Relaxed surfaces of Zn8Li16Al16Se37S2 (P1)

Miller indices refer to the conventional cell with roughly a = 12.9 Å, b = 12.7 Å, c = 10.9 Å, alpha = 90.5°, beta = 90.2°, gamma = 90.7°. A slab's termination, or an adsorbate's site, needn't be the most stable one. Unless it was free, the lattice is the bulk crystal's, which may come from another functional.

A (100) slab (16 Al, 16 Li, 2 S, 37 Se and 8 Zn atoms), relaxed in r2SCAN+rVV10 with the first 28 atoms held:
79
Lattice="10.8861 0 0 -0.056 12.7421 0 0 0 26.8523" pbc="T T F"
Al 2.755 2.686 11.486
Li 5.493 9.144 11.476
Zn 8.315 2.798 11.557
Al 0.104 9.193 11.601
Se 4.19 0.872 12.06
Se 9.685 0.839 12.151
Se 6.867 7.147 12.153
Se 1.549 7.384 12.176
Al 5.512 5.263 12.748
Li 2.8 11.664 12.834
Zn 8.216 11.675 12.829
Li 0.162 5.384 12.85
Se 1.472 3.298 13.397
Se 6.925 3.464 13.432
Se 9.629 9.815 13.403
Se 4.235 9.762 13.584
Al 0.152 1.434 14.072
Li 5.531 1.508 14.081
Al 2.854 7.886 14.119
Li 8.249 7.876 14.195
Se 4.209 5.977 14.625
Se 9.697 5.945 14.837
Se 6.842 12.285 14.769
Se 1.456 12.355 14.796
Li 2.807 4.054 15.401
Zn 8.296 4.067 15.406
Li 0.051 10.373 15.412
Al 5.479 10.468 15.502
Se 10.134 2.323 7.137
Se 7.119 10.075 7.052
Se 1.188 10.458 7.226
Li 1.736 0.978 7.553
Li 0.266 7.978 7.742
Se 1.334 5.739 7.984
Al 6.003 8.494 8.23
Se 6.91 6.304 8.297
Se 4.127 12.466 8.296
Zn 9.141 0.747 8.622
Al 0.176 3.882 8.719
Zn 10.632 11.48 8.84
Al 2.853 10.575 8.906
Li 5.789 4.115 9.043
Zn 8.215 10.906 8.998
S 4.107 8.692 9.402
Se 7.108 1.94 9.548
Se 1.359 2.08 9.773
Se 9.588 8.578 9.764
Li 2.75 6.553 9.852
Al 5.509 0.266 10.16
Al 8.248 6.61 10.234
Se 9.635 4.698 10.706
Se 1.375 11.074 10.843
Se 4.13 4.609 10.934
Se 6.764 11.149 10.966
Se 9.741 2.098 16.04
Se 1.521 8.41 16.115
Se 4.275 2.122 16.169
Se 6.755 8.529 16.203
Al 2.984 0.198 16.579
Zn 7.97 0.536 16.657
Li 5.461 6.415 16.684
Al 0.12 6.544 16.688
S 4.119 11.068 17.198
Se 9.316 11.109 17.324
Se 6.956 4.549 17.361
Al 8.666 8.896 17.424
Se 1.501 4.774 17.602
Li 3.278 8.861 17.787
Li 0.491 2.517 17.898
Al 5.663 2.72 18.084
Zn 0.39 11.88 18.134
Se 9.689 7.275 18.655
Se 2.01 0.604 18.801
Se 7.032 0.942 18.816
Al 3.453 5.172 18.881
Se 4.551 7.165 19.039
Li 4.862 12.464 18.963
Li 7.077 6.26 19.087
Se 4.269 3.306 19.944

A (100) slab (16 Al, 16 Li, 2 S, 37 Se and 8 Zn atoms), relaxed in r2SCAN+rVV10 with the first 27 atoms held:
79
Lattice="10.8861 0 0 -0.056 12.7421 0 0 0 26.9834" pbc="T T F"
Zn 0.429 11.659 11.278
Li 5.45 11.729 11.443
Li 8.308 5.45 11.504
Al 2.894 5.467 11.576
Se 4.24 3.552 12.083
Se 9.737 3.46 12.187
Se 1.505 9.833 12.278
Se 7.065 9.946 12.322
Zn 8.095 1.887 12.734
Li 2.862 1.602 12.837
Li 0.089 7.884 12.867
Al 5.597 8.09 12.95
Se 1.515 5.895 13.495
Se 6.921 6.184 13.529
Se 4.171 12.364 13.521
Al 0.129 4.033 14.071
Li 5.557 4.144 14.123
Al 2.865 10.452 14.103
Zn 8.68 11.035 14.244
S 4.211 8.697 14.642
Se 1.303 2.057 14.782
Se 6.928 2.111 14.79
Se 9.616 8.59 14.876
Zn 10.465 12.595 14.983
Al 5.572 0.218 15.391
Li 2.958 6.747 15.362
Al 8.237 6.697 15.431
Se 7.053 12.54 6.891
Se 9.896 6.005 7.061
Li 0.615 4.093 7.369
Li 10.273 10.027 7.753
Se 9.899 2.226 8.14
Se 1.448 8.788 8.092
Se 4.266 2.287 8.232
Zn 8.747 4.278 8.202
Al 6.098 10.985 8.181
Se 7.049 8.856 8.396
Zn 8.289 0.607 8.829
Al 0.249 6.959 8.841
Li 5.568 6.901 9.055
Al 3.447 0.52 9.395
S 4.221 11.196 9.421
Se 6.849 4.839 9.516
Se 1.645 5.09 9.604
Se 9.491 11.33 9.817
Al 5.533 2.992 10.117
Li 2.722 9.256 10.112
Li 0.285 2.965 10.155
Al 8.336 9.305 10.371
Se 1.644 0.918 10.787
Se 9.687 7.425 10.79
Se 6.851 1.078 10.85
Se 4.236 7.424 11.11
Se 9.632 4.756 15.97
Se 1.445 11.046 16.021
Se 6.883 11.124 16.022
Se 4.135 4.625 16.082
Al 2.815 2.694 16.574
Li 5.451 9.146 16.592
Zn 8.112 2.886 16.801
Al 0.049 9.217 16.813
Se 4.151 0.807 17.199
Se 9.706 0.985 17.302
Se 6.859 7.099 17.291
Se 1.528 7.413 17.469
Zn 8.644 11.601 17.577
Li 0.398 5.203 17.871
Al 5.553 5.195 17.982
Li 2.818 11.52 18.261
Se 1.748 3.222 18.646
Se 9.594 9.787 18.684
Al 0.69 1.115 18.82
Se 6.911 3.448 18.775
Al 3.46 7.815 18.805
Se 4.586 9.785 18.87
Li 7.14 8.91 19.003
Li 4.661 2.291 19.177
Se 4.256 5.918 19.838
Se 1.431 12.308 20.156

A (11-1) slab (32 Al, 32 Li, 4 S, 74 Se and 16 Zn atoms), relaxed in r2SCAN+rVV10 with the first 61 atoms held:
158
Lattice="16.7228 0 0 6.9056 15.3825 0 0 0 27.8633" pbc="T T F"
Zn 15.522 10.835 11.276
Al 16.839 1.911 11.517
Se 17.86 10.277 11.462
Li 11.781 9.479 11.621
Se 2.481 1.339 11.79
Se 14.174 8.824 11.803
Al 13.09 0.562 11.963
Li 8.078 8.235 11.996
Se 15.437 0.052 12.076
Se 10.428 7.453 12.212
Al 4.45 6.954 12.288
Se 18.742 13.959 12.398
Li 16.29 14.559 12.422
Al 17.487 5.579 12.608
Se 6.733 6.183 12.558
Zn 12.597 13.234 12.662
Se 3.101 5.019 12.763
Al 8.903 12.007 12.903
Li 13.807 4.271 12.995
Se 14.908 12.531 12.952
Se 16.244 3.619 13.082
Se 11.169 11.317 13.187
Li 10.125 2.97 13.355
Al 5.234 10.669 13.382
Se 7.558 10.132 13.538
Se 12.503 2.223 13.587
Li 18.307 9.371 13.712
Se 4.007 8.675 13.879
Al 2.778 0.366 13.984
Se 8.799 1.003 14.003
Zn 6.539 1.625 14.144
Zn 14.568 8.064 14.075
Se 11.981 15.121 14.127
Se 16.934 7.276 14.276
Al 10.825 6.726 14.445
Se 8.365 13.806 14.377
Li 22.648 14.445 14.392
Se 13.145 6.117 14.611
Li 19.007 13.077 14.734
Al 7.197 5.43 14.816
Se 9.5 4.81 14.929
Se 21.381 12.33 15.008
Li 3.442 4.148 15.11
Al 15.291 11.785 15.185
Se 5.845 3.554 15.277
Se 17.567 11.109 15.383
Li 16.583 2.757 15.471
Zn 11.594 10.476 15.453
Se 2.269 2.003 15.634
Se 13.961 9.823 15.69
Al 12.89 1.411 15.816
Li 7.902 9.105 15.825
Se 15.141 0.814 16.034
Se 10.316 8.461 15.971
Al 9.205 0.17 16.181
Li 4.434 7.832 16.201
S 6.731 7.061 16.335
Se 18.402 14.926 16.306
Li 12.365 14.232 16.49
Zn 13.73 4.957 16.599
Al 17.257 6.533 16.57
Se 5.049 10.62 6.978
Se 8.891 11.881 6.99
Se 6.265 1.478 7.117
Se 10.096 2.675 7.284
Se 18.234 9.126 7.283
Zn 6.636 12.332 7.31
Zn 7.861 3.257 7.533
Al 19.565 10.898 7.593
Se 2.76 0.246 7.839
Se 6.952 5.542 7.765
Li 15.881 9.558 7.775
Se 14.518 7.553 7.927
Li 12.257 8.331 7.937
Se 3.329 4.105 8.095
Se 22.603 14.497 8.093
Al 0.598 0.724 8.388
Al 4.338 2.013 8.419
Se 10.698 6.452 8.379
Li 20.193 14.964 8.369
Al 8.5 7.033 8.634
Se 18.869 12.897 8.689
Zn 4.816 5.744 8.836
Li 16.441 13.81 8.853
Se 15.1 11.689 8.975
Al 9.133 11.052 9.114
Li 17.933 4.548 9.195
Li 14.085 3.302 9.31
Li 5.407 9.691 9.332
Se 11.423 10.288 9.271
S 16.527 2.572 9.361
Al 12.889 12.062 9.418
Zn 6.55 0.772 9.452
Al 10.19 2.15 9.542
Se 7.82 9.036 9.621
Li 18.452 8.459 9.712
Se 12.526 1.424 9.81
Se 4.165 7.646 10.06
Se 8.763 0.34 10.24
Al 14.688 7.086 10.161
Li 9.765 14.589 10.216
Se 12.213 14.06 10.355
Se 17.013 6.467 10.482
Li 6.238 13.485 10.54
Al 11.013 5.685 10.636
S 8.54 12.567 10.738
Se 13.344 5.175 10.764
Zn 4.922 2.191 10.927
Al 19.235 12.123 10.966
Se 9.557 3.883 11.068
Se 21.536 11.474 11.148
Zn 5.737 3.778 12.521
Se 2.82 5.946 16.763
Li 8.745 13.088 16.814
Se 14.82 13.556 16.752
Se 11.077 12.193 17.04
Se 15.96 4.673 17.185
Se 12.231 3.218 17.325
Li 9.807 3.897 17.28
Al 21.638 11.693 17.322
Se 7.295 11.048 17.354
Al 18.061 10.409 17.624
S 8.581 1.759 17.703
Se 20.351 9.706 17.657
Li 6.314 2.762 17.752
Al 2.518 1.361 17.957
Se 16.72 8.364 18.04
Zn 14.655 9.563 17.982
Se 4.9 0.711 18.085
Zn 10.082 7.671 18.223
Zn 15.458 0.052 18.367
Se 8.087 14.875 18.389
Al 7.015 6.32 18.519
Se 21.294 13.307 18.93
Li 18.831 13.747 18.926
Se 9.263 5.645 18.984
Al 3.218 5.232 19.078
Se 5.572 4.61 19.203
Al 7.808 9.737 19.158
Al 11.507 11.354 19.183
Li 15.257 12.507 19.242
Zn 12.882 1.882 19.29
Li 16.444 3.427 19.349
Al 9.175 0.646 19.514
Se 2.182 3.085 19.521
Se 17.539 11.572 19.537
Li 4.107 8.436 19.769
Se 13.647 10.561 19.795
Al 12.427 14.686 19.801
Se 10.044 9.514 19.871
Se 15.002 1.628 20.14
Se 6.534 8.11 20.114
Li 17.817 8.785 20.298
Se 11.249 0.509 20.403
Li 8.866 14.22 20.539
Se 19.276 6.801 20.655
Se 14.572 14.667 20.695
Se 11.085 13.1 20.85

A (1-11) slab (32 Al, 32 Li, 4 S, 74 Se and 16 Zn atoms), relaxed in r2SCAN+rVV10 with the first 69 atoms held:
158
Lattice="16.7228 0 0 -7.1946 15.2851 0 0 0 28.5572" pbc="T T F"
Al 7.58 1.663 11.348
Li 12.323 9.317 11.305
Se -4.745 11.814 11.251
Se 4.642 7.079 11.528
Se 9.211 14.541 11.517
Li 4.906 4.588 11.694
Al 9.675 12.174 11.768
Se 13.714 2.115 11.859
Se 1.747 9.769 11.981
Li 2.189 7.306 12.084
Zn -0.515 10.356 12.078
Al 6.928 15.107 12.107
Se 10.988 5.215 12.209
Se -1.1 12.646 12.308
Se 3.378 0.097 12.529
Li 11.343 2.673 12.456
Se 8.243 7.984 12.737
Li 8.548 5.466 12.797
Al -3.42 13.049 12.794
Se 0.684 3.064 12.963
Se 5.328 10.629 13.064
Li 1.028 0.618 13.151
Al 5.895 8.298 13.155
Se 2.689 13.431 13.224
Se -2.119 5.987 13.302
Li 14.987 3.469 13.474
Al 3.012 11.035 13.5
Se 7.124 1.038 13.607
Al 12.306 6.378 13.814
Se 12.009 8.779 13.789
S 9.209 11.469 13.882
Zn 0.323 13.94 13.858
Se 4.302 3.924 14.028
Li 4.731 1.475 14.128
Al 9.645 9.264 14.196
Se 6.485 14.372 14.333
Se 1.604 6.625 14.401
Al 2.01 4.298 14.546
Li 6.912 11.91 14.529
Se 10.81 1.952 14.788
Li 4.063 14.813 14.896
Zn -0.656 6.755 15.026
Se -3.929 12.381 15.005
Se 7.946 4.698 15.072
Zn 8.472 2.352 15.218
Se 5.308 7.51 15.339
Zn -2.838 10.118 15.264
Se 0.508 0.002 15.516
Al 5.696 5.145 15.525
Li 10.38 12.78 15.531
Se 2.267 10.468 15.717
Se 14.481 2.712 15.818
Al 14.907 0.367 15.94
Li 2.93 8.031 15.923
Se 11.797 5.555 15.988
Zn -0.493 10.553 15.956
Se -0.283 13.201 16.128
Al 12.174 3.193 16.243
Se 4.119 0.813 16.45
Se 9.049 8.548 16.4
S 1.47 3.564 16.636
Li 9.389 6.017 16.606
Zn -2.651 13.688 16.624
Se 6.016 11.316 16.815
Al 1.852 1.357 16.959
Li 6.612 8.897 16.957
Se 3.322 14.013 17.171
Se -1.35 6.524 17.252
Al 3.686 11.663 17.305
Se -2.583 8.346 6.934
Se 11.336 10.941 7.05
Se 3.899 6.344 7.732
Se 12.77 1.357 7.765
Se 0.911 9.109 7.757
Li 3.789 3.964 8.039
Al 12.21 8.978 7.951
Li -1.271 6.567 8.091
Se -1.605 12.004 8.249
Se 10.232 4.64 8.379
Al -1.243 9.768 8.458
Zn 1.899 7.185 8.576
Se 7.45 7.239 8.625
Zn 9.682 11.044 8.556
Se -4.489 14.969 8.582
Li 10.686 2.234 8.747
Se 4.844 9.969 8.689
Zn 4.586 14.744 8.662
Li -3.918 12.508 8.803
Se 2.504 13.39 8.935
Se -0.201 2.491 9.034
Al 5.134 7.763 9.215
Li 2.513 10.616 9.156
Se 13.836 5.124 9.44
Al 8.224 5.229 9.373
Zn 14.064 2.451 9.504
Zn 0.724 0.381 9.581
Se 6.261 0.627 9.689
S 11.153 8.033 9.663
Li -0.238 13.433 9.676
Al 11.634 5.786 9.948
Al 3.955 0.751 10.281
Se 3.423 3.126 10.276
Li 8.773 8.524 10.332
Se 8.242 11.017 10.274
Se 0.742 5.994 10.383
Li 5.633 11.176 10.585
Al 1.118 3.631 10.674
Se -1.94 8.951 10.719
Se 5.537 13.745 10.739
Se 9.91 1.289 10.956
Zn -1.588 6.542 10.997
Al 3.169 14.212 11.019
Se 7.262 4.066 11.142
Se 7.847 1.485 17.447
Li -0.875 4.021 17.446
Se -4.042 9.459 17.528
Se 5.105 4.456 17.76
Li 12.979 6.923 17.761
Se 9.706 12.124 17.829
Al 1.024 14.394 17.828
Al 10.373 9.856 17.91
Zn 5.564 1.952 18.068
Li 2.712 4.885 18.242
Se 2.281 7.34 18.237
Se 7.136 14.889 18.15
Al 7.381 12.512 18.426
Se 11.719 2.642 18.528
Se -0.478 10.151 18.485
Li 11.924 0.177 18.605
Al -0.065 7.837 18.745
Zn 6.58 5.901 18.861
Se -3.095 12.981 18.878
Li 9.322 2.742 18.983
Se 8.815 5.273 19.124
Al 3.735 8.843 19.19
Se 1.362 0.731 19.251
Al -2.785 10.65 19.299
Li -5.435 13.414 19.293
Se 5.938 8.101 19.536
Li 15.645 1.127 19.635
Se 3.312 11.035 19.609
Se -1.582 3.498 19.903
Al 10.309 6.866 19.887
Li 0.827 11.628 20.03
Se 0.796 14.048 20.087
Al 2.918 2.193 20.213
Se 12.444 6.171 20.163
Se 9.835 9.143 20.21
Zn 7.52 9.855 20.171
Li -1.607 14.421 20.245
Se 5.116 1.679 20.465
Al 0.052 4.95 20.477
Se 7.001 12.034 20.673
Al 12.553 3.569 20.781
Se 2.324 4.378 20.797
S -0.322 7.085 20.859
Li -2.68 7.833 21.261
Se -3.095 10.177 21.475

A (011) slab (32 Al, 32 Li, 4 S, 74 Se and 16 Zn atoms), relaxed in r2SCAN+rVV10 with the first 75 atoms held:
158
Lattice="12.8975 0 0 0.1453 16.7949 0 0 0 30.3486" pbc="T T F"
Li 3.99 1.975 11.327
Li 10.444 10.374 11.347
Se 3.244 8.132 11.454
Li 9.079 14.092 11.636
Se 9.979 16.49 11.707
Li 2.673 5.702 11.814
Se 1.934 11.756 11.923
Se 8.322 3.282 12.042
Al 1.339 9.449 12.01
Al 7.828 0.959 12.185
Se 0.758 15.439 12.377
Se 7.241 6.976 12.507
Al 0.113 13.167 12.526
Al 6.472 4.704 12.627
Se 12.4 2.363 12.785
Se 5.952 10.798 12.752
Li 5.236 8.412 12.979
Se 11.049 6.234 13.128
Se 4.655 14.504 13.138
Li 10.398 3.802 13.336
Li 3.944 12.129 13.374
Se 3.17 1.411 13.629
Se 9.663 9.799 13.655
Zn 11.883 16.7 13.661
Zn 2.72 15.879 13.763
Al 9.133 7.474 13.876
Se 8.473 13.473 13.994
Al 1.374 2.785 14.239
Se 1.97 5.093 14.162
Al 7.773 11.164 14.242
Se 0.755 8.866 14.269
Se 7.196 0.386 14.413
Zn 6.536 14.863 14.661
Li 12.902 6.512 14.797
Se 12.383 12.62 14.782
Se 5.812 4.251 14.884
Li 5.17 1.822 15.006
Li 11.692 10.19 15.06
Se 4.432 7.873 15.288
Al 3.903 5.547 15.499
Zn 10.328 13.568 15.501
Se 9.781 3.251 15.674
Se 3.267 11.559 15.699
Al 2.562 9.28 15.793
Zn 8.76 1.174 16.037
Zn 12.598 16.673 16.039
Se 2.015 15.359 16.07
Se 8.616 6.93 16.161
Zn 1.398 12.986 16.302
Li 7.769 4.576 16.424
Se 7.127 10.678 16.436
Se 0.554 2.243 16.456
Li 6.531 8.286 16.661
Se 5.762 14.37 16.915
S 12.154 5.856 17.01
Al 11.594 3.652 17.127
Zn 5.23 11.978 17.152
Se 4.525 1.239 17.356
Se 11.069 9.537 17.418
Al 3.925 15.773 17.504
Al 10.468 7.233 17.649
Se 3.341 5.028 17.763
Se 9.757 13.45 17.766
Li 2.569 2.656 17.906
Se 1.94 8.738 18.042
Li 9.051 11.015 17.972
Se 8.286 0.373 18.193
Li 1.24 6.334 18.294
Li 7.74 14.79 18.402
S 6.929 3.892 18.598
Se 0.6 12.365 18.591
Se 12.366 16.09 18.738
Al 6.406 1.681 18.79
Al 12.961 9.988 18.769
Se 5.974 7.553 19.009
Se 4.463 0.821 6.913
Al 3.569 15.236 6.894
Li 9.036 2.205 7.128
Se 10.014 12.985 7.234
Se 3.372 4.545 7.344
Se 2.177 8.252 7.716
Se 8.795 16.677 7.838
Al 3.183 2.335 8.002
Se 0.742 12.064 7.961
Se 7.253 3.586 8.102
Li 8.139 14.372 8.223
Li 6.556 1.191 8.427
Zn 9.202 11.298 8.434
Zn 1.927 6.017 8.502
Se 5.853 7.325 8.481
Zn 0.674 9.848 8.652
S 12.321 15.56 8.726
Al 11.829 13.363 8.798
Zn 5.444 5.013 8.858
Se 4.681 10.953 8.987
Se 11.025 2.436 9.127
Al 4.092 8.651 9.208
Al 10.433 0.057 9.316
Se 9.885 6.23 9.267
Li 2.706 12.417 9.513
Se 3.538 14.758 9.456
Zn 9.008 4 9.646
Se 1.914 1.61 9.841
Li 7.804 7.45 9.972
Se 8.345 9.963 10.017
Li 1.401 15.935 9.962
S 7.085 13.581 10.312
Se 0.612 5.252 10.403
Al 0.027 2.899 10.467
Al 6.453 11.384 10.474
Se 12.337 8.95 10.613
Se 5.97 0.473 10.808
Al 11.537 6.629 10.805
Al 5.372 14.994 10.878
Se 4.684 4.381 11.147
Se 11.151 12.756 11.082
Al 5.244 5.281 19.125
Al 11.647 13.835 19.093
Se 11.012 3.119 19.391
Se 4.71 11.498 19.521
Li 10.357 0.741 19.578
Li 4.02 9.124 19.569
Se 3.204 15.253 19.717
Se 9.712 6.752 19.911
Li 8.937 4.296 20.045
Se 1.712 2.098 20.16
Li 2.683 12.815 20.25
Se 8.462 10.393 20.371
Al 1.279 16.556 20.377
Al 7.743 8.148 20.501
Se 0.667 5.686 20.621
Zn 11.884 7.295 20.805
Se 7.1 14.138 20.756
Al 6.518 11.719 21.045
Se 5.769 1.114 21.09
Al 12.754 3.352 21.059
Se 12.333 9.629 21.109
Se 10.941 13.257 21.344
Li 5.08 15.492 21.291
Se 4.505 4.785 21.414
Al 9.2 14.762 21.425
Zn 2.719 6.386 21.492
Li 3.604 2.406 21.673
Al 7.845 1.709 21.948
Al 1.595 10.153 22.003
Se 9.594 0.147 22.147
Se 3.276 8.558 22.088
Zn 6.673 5.346 22.315
Li 0.2 13.82 22.547
Se 8.455 3.818 22.588
Se 1.014 16.079 22.613
Se 2.056 12.215 22.676
Se 7.315 7.589 22.772
Li 8.263 10.155 22.898
Li 12.108 0.938 23.2
Se 12.144 3.32 23.218
Li 5.401 9.248 23.203
Se 6.28 11.496 23.332

A (10-1) slab (32 Al, 32 Li, 4 S, 74 Se and 16 Zn atoms), relaxed in r2SCAN+rVV10 with the first 76 atoms held:
158
Lattice="12.7422 0 0 -0.2162 16.8601 0 0 0 30.4991" pbc="T T F"
Se 4.728 6.622 11.456
S 11.055 14.989 11.452
Li 3.993 12.754 11.574
Se 9.915 2.202 11.83
Zn 10.996 4.715 11.831
Se 3.244 10.359 11.842
Al 9.145 8.121 11.972
Al 2.683 16.451 12.043
Se 8.548 5.795 12.132
Se 2.02 14.168 12.177
Zn 1.851 3.157 12.325
Al 7.825 11.815 12.449
Se 0.971 0.952 12.607
Zn 12.549 6.435 12.726
Se 7.33 9.487 12.7
Li 6.458 15.526 12.796
Li 11.604 10.808 13.249
Se 5.911 13.07 13.153
Li 5.413 2.364 13.293
Se 11.005 8.377 13.508
Se 4.484 16.852 13.481
Al 10.396 14.571 13.575
Al 3.985 6.067 13.705
Se 3.417 3.802 13.939
Se 9.695 12.3 13.857
Al 9.288 1.427 14.034
Se 2.003 7.362 14.138
Al 2.626 9.722 14.052
Se 8.546 15.968 14.141
Li 7.835 5.131 14.463
Li 1.436 13.492 14.5
Se 7.42 2.688 14.797
Se 0.806 11.081 14.774
Zn 0.371 0.376 14.939
Li 6.686 8.885 15.047
Se 5.84 6.524 15.142
Se 12.207 14.894 15.096
Se 11.176 1.82 15.438
Se 4.542 10.163 15.438
Al 5.191 12.471 15.357
Zn 11.609 4.146 15.759
Al 10.391 7.872 15.799
Zn 3.983 16.294 15.77
Se 9.779 5.599 15.932
Se 3.386 13.899 15.99
Li 9.072 11.497 16.174
Li 2.835 3.129 16.28
Se 2.217 0.704 16.489
S 8.63 9.147 16.475
Li 7.792 15.348 16.527
Li 1.542 6.877 16.582
Se 7.069 12.894 16.782
Se 0.88 4.53 16.905
Al 6.74 2.152 17.042
Al 0.146 10.572 17.005
Se 12.298 8.273 17.179
Se 5.854 16.767 17.214
Al 5.406 5.944 17.431
Zn 11.591 14.292 17.394
Se 4.923 3.613 17.615
Se 11.053 11.923 17.642
Li 10.494 1.158 17.808
Li 4.072 9.603 17.824
Se 3.486 7.194 18.128
Se 9.725 15.636 18.099
Li 9.282 4.981 18.327
Zn 2.714 13.359 18.26
Se 2.033 10.991 18.435
Se 8.557 2.585 18.54
Al 8.018 8.743 18.623
Al 1.554 0.172 18.718
Se 7.308 6.464 18.809
Se 0.748 14.69 18.917
Al 6.613 12.337 19.039
Al 0.295 3.929 19.118
Se 6.105 10.034 19.256
Se 4.633 3.159 6.882
Se 9.116 11.945 7.041
Se 9.283 15.688 7.475
Al 5.038 5.209 7.583
Se 11.721 5.336 7.626
Se 3.379 6.891 7.675
Zn 10.63 13.735 7.68
Li 9.346 4.623 8.102
Zn 3.96 9.188 8.11
Se 1.989 10.475 8.107
Al 10.219 0.893 8.153
Li 2.508 12.886 8.161
S 8.578 2.348 8.273
Li 7.897 8.293 8.295
Se 0.225 14.145 8.408
Se 7.141 5.932 8.474
Al 7.19 12.088 8.51
Li 0.98 16.546 8.455
Se 6.142 9.93 8.679
Se 5.091 13.527 8.683
Se 12.316 1.579 8.8
Li 4.011 2.626 9.195
Zn 11.638 7.038 9.241
Li 10.242 11.015 9.284
Al 5.245 15.693 9.488
Al 12.146 4.046 9.609
Se 3.474 0.069 9.697
Se 9.859 8.564 9.753
Zn 2.698 6.261 9.96
Li 9.11 14.998 9.987
Se 1.876 3.969 10.085
Al 1.395 10.03 10.341
Al 7.975 1.937 10.389
Se 8.521 12.6 10.382
Se 0.797 7.68 10.617
Se 7.155 16.435 10.563
Al 6.655 5.36 10.747
Al 0.068 13.711 10.772
Se 5.996 3.093 10.94
Se 12.253 11.388 10.921
Li 11.744 0.525 11.136
Li 5.403 9.148 11.103
Se 12.488 1.575 19.38
Li 11.751 7.419 19.439
Li 5.368 16.122 19.569
Zn 9.921 11.352 19.655
Se 4.676 13.649 19.737
S 11.243 5.143 19.822
Se 3.443 0.553 20.135
Li 4.317 3.025 20.068
Se 9.859 9.017 20.187
Al 3.069 6.72 20.404
Al 9.251 15.237 20.357
Se 2.123 4.457 20.618
Se 8.388 12.887 20.578
Se 1.037 8.111 20.697
Zn 2.165 10.252 20.739
Al 7.963 2.119 20.867
Se 7.392 16.552 20.976
Zn 0.168 14.633 21.284
Li 6.439 5.451 21.437
Se 6.042 3.004 21.754
Li 11.837 0.945 21.94
Al 10.578 4.697 21.995
Zn 0.75 6.272 22.126
Se 4.528 6.97 22.104
Li 5.329 9.335 22.067
Al 4.106 13.202 22.099
Se 10.847 15.26 22.084
Al 8.613 8.33 22.216
Al 2.194 16.849 22.176
Se 9.87 2.473 22.27
Se 3.388 10.988 22.518
Se 8.691 6.077 22.599
Se 2.096 14.53 22.69
Li 1.354 3.524 22.946
Li 7.391 12.189 22.956
Li 6.554 16.048 23.211
Se 7.452 9.787 23.424
Se 1.12 1.192 23.529
Se 5.699 13.836 23.623
Se 12.26 5.135 23.656
